Relaxed crystal structures

BaCdO2 (Pnma), relaxed in HSE06:
{"group": "Pnma", "cell": {"a": 6.166, "b": 3.657, "c": 11.984}, "sites": [["Ba", "4c", 0.6033, 0.75, 0.3568], ["Cd", "4c", 0.0949, 0.25, 0.3933], ["O", "4c", 0.2211, 0.75, 0.4804], ["O", "4c", 0.8598, 0.25, 0.2528]]}

CsCd2InTe4 (P3121), relaxed in HSE06:
{"group": "P3_121", "cell": {"a": 7.593, "c": 18.739}, "sites": [["Cs", "3a", 0.4944, 0, "1/3"], ["In", "3b", 0.2717, 0, "5/6"], ["Cd", "6c", 0.3533, 0.9108, 0.0874], ["Te", "6c", 0.6741, 0.8753, 0.1556], ["Te", "6c", 0.0094, 0.5241, 0.0556]]}

BaCdTe2 (P21/c), relaxed in HSE06:
{"group": "P2_1/c", "cell": {"a": 8.481, "b": 8.587, "c": 8.941, "beta": 97.89}, "sites": [["Ba", "4e", 0.3416, 0.0507, 0.2261], ["Cd", "4e", 0.1035, 0.812, -0.1021], ["Te", "4e", 0.0711, 0.347, 0.348], ["Te", "4e", 0.5797, 0.2557, 0.013]]}

LaAgTe2 (P21/c), relaxed in HSE06:
{"group": "P2_1/c", "cell": {"a": 7.466, "b": 8.232, "c": 7.943, "beta": 97.24}, "sites": [["La", "4e", 0.3018, 0.0419, 0.1995], ["Ag", "4e", 0.0776, 0.662, 0.0434], ["Te", "4e", 0.1062, 0.3938, 0.2901], ["Te", "4e", 0.5644, 0.2738, 0.0005]]}

Tl2Cd2O3 (P21/c), relaxed in HSE06:
{"group": "P2_1/c", "cell": {"a": 6.562, "b": 6.905, "c": 6.793, "beta": 120.38}, "sites": [["Tl", "4e", 0.4103, 0.8347, 0.2836], ["Cd", "4e", 0.114, 0.0827, 0.8356], ["O", "4e", 0.9839, 0.2012, 0.0721], ["O", "2b", 0.5, 0, 0]]}

Na2Cd3SnO6 (Fddd), relaxed in HSE06:
{"group": "Fddd", "origin": 2, "cell": {"a": 6.504, "b": 9.379, "c": 19.787}, "sites": [["Sn", "8a", 0.125, 0.125, 0.125], ["Cd", "8b", 0.125, 0.125, 0.625], ["Na", "16g", 0.125, 0.125, 0.2905], ["Cd", "16g", 0.125, 0.125, 0.4574], ["O", "16f", 0.125, 0.3443, 0.125], ["O", "32h", 0.3626, 0.1357, 0.1995]]}

Na2Cd3SnO6 (Fddd), relaxed in r2SCAN:
{"group": "Fddd", "origin": 2, "cell": {"a": 6.539, "b": 9.31, "c": 19.775}, "sites": [["Sn", "8a", 0.125, 0.125, 0.125], ["Cd", "8b", 0.125, 0.125, 0.625], ["Cd", "16g", 0.125, 0.125, 0.2931], ["Na", "16g", 0.125, 0.125, 0.4612], ["O", "16f", 0.125, 0.3506, 0.125], ["O", "32h", 0.3555, 0.1214, 0.1996]]}

Na2Cd3HfO6 (Fddd), relaxed in HSE06:
{"group": "Fddd", "origin": 2, "cell": {"a": 6.583, "b": 9.256, "c": 19.939}, "sites": [["Hf", "8a", 0.125, 0.125, 0.125], ["Cd", "8b", 0.125, 0.125, 0.625], ["Cd", "16g", 0.125, 0.125, 0.2929], ["Na", "16g", 0.125, 0.125, 0.4618], ["O", "16f", 0.125, 0.3532, 0.125], ["O", "32h", 0.3549, 0.1204, 0.1996]]}

Na2Cd3SnO6 (P3112), relaxed in r2SCAN:
{"group": "P3_112", "cell": {"a": 5.709, "c": 16.106}, "sites": [["Sn", "3a", 0.2207, 0.7793, "1/3"], ["Cd", "3a", 0.5515, 0.4485, "1/3"], ["Cd", "3a", 0.8842, 0.1158, "1/3"], ["Cd", "3b", 0.8921, 0.1079, "5/6"], ["Na", "3b", 0.2221, 0.7779, "5/6"], ["Na", "3b", 0.5603, 0.4397, "5/6"], ["O", "6c", 0.2548, 0.7848, 0.0722], ["O", "6c", 0.5719, 0.4861, 0.0762], ["O", "6c", 0.8628, 0.0758, 0.0767]]}

Na2Cd3SnO6 (P3112), relaxed in r2SCAN:
{"group": "P3_112", "cell": {"a": 5.718, "c": 15.847}, "sites": [["Sn", "3a", 0.2238, 0.7762, "1/3"], ["Na", "3a", 0.5544, 0.4456, "1/3"], ["Na", "3a", 0.8884, 0.1116, "1/3"], ["Cd", "3b", 0.8903, 0.1097, "5/6"], ["Cd", "3b", 0.2198, 0.7802, "5/6"], ["Cd", "3b", 0.5601, 0.4399, "5/6"], ["O", "6c", 0.2609, 0.7807, 0.0771], ["O", "6c", 0.5564, 0.4789, 0.0815], ["O", "6c", 0.8536, 0.0762, 0.0797]]}

Na2PbCd3O6 (P3112), relaxed in HSE06:
{"group": "P3_112", "cell": {"a": 5.769, "c": 16.278}, "sites": [["Pb", "3a", 0.2216, 0.7784, "1/3"], ["Cd", "3a", 0.5528, 0.4472, "1/3"], ["Cd", "3a", 0.8857, 0.1143, "1/3"], ["Cd", "3b", 0.8908, 0.1092, "5/6"], ["Na", "3b", 0.2207, 0.7793, "5/6"], ["Na", "3b", 0.559, 0.441, "5/6"], ["O", "6c", 0.2395, 0.7828, 0.0733], ["O", "6c", 0.573, 0.4761, 0.0774], ["O", "6c", 0.8716, 0.0814, 0.0787]]}

KNaPbCd3O6 (P3112), relaxed in r2SCAN:
{"group": "P3_112", "cell": {"a": 5.852, "c": 16.664}, "sites": [["Pb", "3a", 0.2282, 0.7718, "1/3"], ["Cd", "3a", 0.5616, 0.4384, "1/3"], ["Cd", "3a", 0.8928, 0.1072, "1/3"], ["K", "3b", 0.8902, 0.1098, "5/6"], ["Na", "3b", 0.2218, 0.7782, "5/6"], ["Cd", "3b", 0.5601, 0.4399, "5/6"], ["O", "6c", 0.2538, 0.7855, 0.0764], ["O", "6c", 0.5305, 0.4332, 0.0768], ["O", "6c", 0.8534, 0.103, 0.0708]]}

Na6Cd9TiSn2O18 (C2), relaxed in r2SCAN:
{"group": "C2", "cell": {"a": 5.682, "b": 9.852, "c": 16.062, "beta": 90.24}, "sites": [["Ti", "2a", 0, 0.7724, 0], ["Cd", "2a", 0, 0.4467, 0], ["Cd", "2a", 0, 0.1136, 0], ["Sn", "4c", 0.329, 0.11, 0.3322], ["Cd", "4c", 0.8261, 0.2755, 0.3326], ["Cd", "4c", 0.3237, 0.442, 0.3326], ["Cd", "2b", 0, 0.1076, 0.5], ["Na", "2b", 0, 0.7775, 0.5], ["Na", "2b", 0, 0.4395, 0.5], ["Cd", "4c", 0.6528, 0.4413, 0.1661], ["Na", "4c", 0.6656, 0.1108, 0.1647], ["Na", "4c", 0.1574, 0.281, 0.1642], ["O", "4c", 0.3516, 0.1384, 0.069], ["O", "4c", 0.6364, 0.1074, 0.4052], ["O", "4c", 0.5221, 0.265, 0.7401], ["O", "4c", 0.7888, 0.2865, 0.0734], ["O", "4c", 0.1704, 0.2568, 0.4091], ["O", "4c", 0.032, 0.4569, 0.7446], ["O", "4c", 0.3553, 0.4305, 0.074], ["O", "4c", 0.6739, 0.4616, 0.4094], ["O", "4c", 0.9723, 0.1067, 0.7449]]}

Na6Cd9TiSn2O18 (C2), relaxed in HSE06:
{"group": "C2", "cell": {"a": 5.681, "b": 9.857, "c": 16.111, "beta": 90.31}, "sites": [["Ti", "2a", 0, 0.7751, 0], ["Cd", "2a", 0, 0.4488, 0], ["Cd", "2a", 0, 0.1153, 0], ["Sn", "4c", 0.3262, 0.1096, 0.3322], ["Cd", "4c", 0.8238, 0.2752, 0.3327], ["Cd", "4c", 0.3213, 0.4418, 0.3328], ["Cd", "2b", 0, 0.1073, 0.5], ["Na", "2b", 0, 0.7761, 0.5], ["Na", "2b", 0, 0.4404, 0.5], ["Cd", "4c", 0.649, 0.4404, 0.1669], ["Na", "4c", 0.6619, 0.1117, 0.1645], ["Na", "4c", 0.1564, 0.281, 0.164], ["O", "4c", 0.3515, 0.1419, 0.0676], ["O", "4c", 0.634, 0.107, 0.4041], ["O", "4c", 0.525, 0.265, 0.739], ["O", "4c", 0.7872, 0.2899, 0.0732], ["O", "4c", 0.1679, 0.2555, 0.4087], ["O", "4c", 0.0363, 0.4569, 0.7439], ["O", "4c", 0.356, 0.4327, 0.0739], ["O", "4c", 0.6717, 0.4623, 0.4093], ["O", "4c", 0.9736, 0.1059, 0.7444]]}

Na2Cd3SnO6 (P3112), relaxed in HSE06:
{"group": "P3_112", "cell": {"a": 5.71, "c": 16.148}, "sites": [["Sn", "3a", 0.2193, 0.7807, "1/3"], ["Cd", "3a", 0.5504, 0.4496, "1/3"], ["Cd", "3a", 0.8831, 0.1169, "1/3"], ["Cd", "3b", 0.8928, 0.1072, "5/6"], ["Na", "3b", 0.2241, 0.7759, "5/6"], ["Na", "3b", 0.5598, 0.4402, "5/6"], ["O", "6c", 0.2576, 0.7866, 0.071], ["O", "6c", 0.5759, 0.4895, 0.0758], ["O", "6c", 0.8642, 0.0751, 0.0764]]}
